Relaxed structures: MgSiPAs

In MgSiPAs, a fraction x of the Si atoms was replaced by Ge. Every composition used one cell of 8 atoms with 2 of these sites, and the atoms and the lattice relaxed.

MgSiPAs (I212121), relaxed in HSE06 (VASP):
{"group": "I2_12_12_1", "cell": {"a": 5.769, "b": 5.846, "c": 10.422}, "sites": [["As", "4a", 0.2158, 0, 0.25], ["Mg", "4c", 0, 0.25, 0.6172], ["P", "4b", 0.25, 0.4543, 0], ["Si", "4c", 0, 0.25, 0.1208]]}

Mg2SiGeP2As2 (C2), relaxed in HSE06 (VASP):
{"group": "C2", "cell": {"a": 8.233, "b": 10.64, "c": 5.79, "beta": 134.55}, "sites": [["As", "4c", 0.2434, 0.0031, 0.4656], ["Ge", "2b", 0, 0.3719, 0.5], ["Mg", "2a", 0, 0.6322, 0], ["Mg", "2b", 0, 0.8663, 0.5], ["P", "4c", 0.2102, 0.247, 0.9658], ["Si", "2a", 0, 0.1293, 0]]}

Mg2SiGeP2As2 (C2), relaxed in PBEsol (Quantum ESPRESSO):
{"group": "C2", "cell": {"a": 8.258, "b": 10.572, "c": 5.801, "beta": 134.46}, "sites": [["As", "4c", 0.2432, 0.0033, 0.4674], ["Ge", "2b", 0, 0.3723, 0.5], ["Mg", "2a", 0, 0.6336, 0], ["Mg", "2b", 0, 0.8644, 0.5], ["P", "4c", 0.2099, 0.2469, 0.9652], ["Si", "2a", 0, 0.1292, 0]]}

Mg2SiGeP2As2 (C2), relaxed in r2SCAN (VASP):
{"group": "C2", "cell": {"a": 8.236, "b": 10.651, "c": 5.792, "beta": 134.55}, "sites": [["As", "4c", 0.2433, 0.0032, 0.4664], ["Ge", "2b", 0, 0.372, 0.5], ["Mg", "2a", 0, 0.6322, 0], ["Mg", "2b", 0, 0.8662, 0.5], ["P", "4c", 0.2107, 0.2469, 0.9664], ["Si", "2a", 0, 0.1293, 0]]}
